Relaxed structures: R-3m PtTe(0001) on Pm-3m CoAl(111)

1 cell of PtTe(0001) on 1 of CoAl(111), with [11-20] along [10-1]; the film is strained by +0.6% and +0.6% in the plane and −0.6% along its normal. The learned potential PET-MAD placed the film on the substrate, for up to three pairs of terminations. DFT then relaxed up to 6 Å on each side of the interface, with the rest of the substrate held and the rest of the film rigid, and the same atoms of each slab alone.

The interface (8 Al, 8 Co, 4 Pt and 4 Te atoms), relaxed in r2SCAN+rVV10:
24
Lattice="3.9832 0 0 -1.9916 3.4495 0 0 0 38.4" pbc="T T F"
Al 1.991 3.449 7.144
Co 0 2.298 7.982
Al 1.991 1.15 8.65
Co 0 0.001 9.579
Al 0 2.3 10.346
Co 1.992 1.15 11.166
Al 1.991 3.449 11.971
Co 0 2.3 12.775
Al 1.992 1.15 13.588
Co 0.002 0 14.408
Al 0.001 2.299 15.224
Co 1.995 1.15 16.02
Al 0.003 0 16.844
Co 0.002 2.299 17.681
Al 1.996 1.15 18.431
Co -1.982 3.446 19.236
Te -0.002 2.306 20.475
Pt 3.974 0.011 21.954
Pt 1.981 1.164 23.402
Te -0.016 2.312 24.613
Te 0.003 0.006 27.381
Pt 1.994 1.154 28.619
Pt 0.001 2.303 30.098
Te 0.001 0.003 31.314

The slab of Pm-3m CoAl(111) alone (8 Al and 8 Co atoms), relaxed in r2SCAN+rVV10:
16
Lattice="3.9832 0 0 -1.9916 3.4495 0 0 0 25.6" pbc="T T F"
Al 1.991 3.449 6.823
Co 0 2.298 7.661
Al 1.991 1.15 8.329
Co 0 0.001 9.258
Al 0 2.3 10.025
Co 1.992 1.15 10.845
Al 1.991 3.449 11.65
Co 0 2.3 12.454
Al 1.992 1.15 13.267
Co 0.001 0 14.072
Al 0 2.3 14.914
Co 1.992 1.15 15.689
Al 0 0.001 16.514
Co 0 2.3 17.348
Al 1.992 1.151 18.169
Co 0 0.001 18.807

The strained slab of R-3m PtTe(0001) alone (4 Pt and 4 Te atoms), relaxed in r2SCAN+rVV10:
8
Lattice="3.9832 0 0 -1.9916 3.4495 0 0 0 24" pbc="T T F"
Te 0.016 2.334 6.713
Pt 0.014 0.035 7.939
Pt 2.009 1.184 9.402
Te 0.012 2.336 10.643
Te 0.032 0.032 13.358
Pt 2.023 1.18 14.596
Pt 0.03 2.329 16.075
Te 0.03 0.029 17.291

The interface (8 Al, 8 Co, 4 Pt and 4 Te atoms), relaxed in r2SCAN+rVV10:
24
Lattice="3.9832 0 0 -1.9916 3.4495 0 0 0 38.4" pbc="T T F"
Co 1.991 1.15 7.067
Al 0 0 7.678
Co 0.001 2.3 8.518
Al 1.991 1.15 9.347
Co 0 0 10.175
Al 0 2.3 10.941
Co 1.992 1.15 11.777
Al 0 0 12.575
Co 0 2.3 13.388
Al 1.991 1.15 14.203
Co -0.001 0 15.014
Al -0.001 2.3 15.827
Co 1.991 1.15 16.631
Al 3.981 0.001 17.479
Co -0.004 2.302 18.247
Al 1.99 1.15 19.014
Te 0.008 2.294 20.718
Pt 2.003 1.142 21.926
Pt -1.985 3.444 23.408
Te 0.005 2.296 24.644
Te 2.008 1.14 27.4
Pt -1.974 3.438 28.638
Pt 0.018 2.287 30.117
Te 2.009 1.137 31.333

The slab of Pm-3m CoAl(111) alone (8 Al and 8 Co atoms), relaxed in r2SCAN+rVV10:
16
Lattice="3.9832 0 0 -1.9916 3.4495 0 0 0 25.6" pbc="T T F"
Co 1.991 1.15 6.823
Al 0 0 7.433
Co 0.001 2.3 8.274
Al 1.991 1.15 9.103
Co 0 0 9.931
Al 0 2.3 10.697
Co 1.992 1.15 11.533
Al 0 0 12.331
Co 0 2.3 13.144
Al 1.992 1.15 13.967
Co -1.991 3.449 14.763
Al 0.001 2.299 15.595
Co 1.995 1.148 16.364
Al -1.991 3.449 17.309
Co 0.004 2.298 17.951
Al 1.998 1.146 18.843
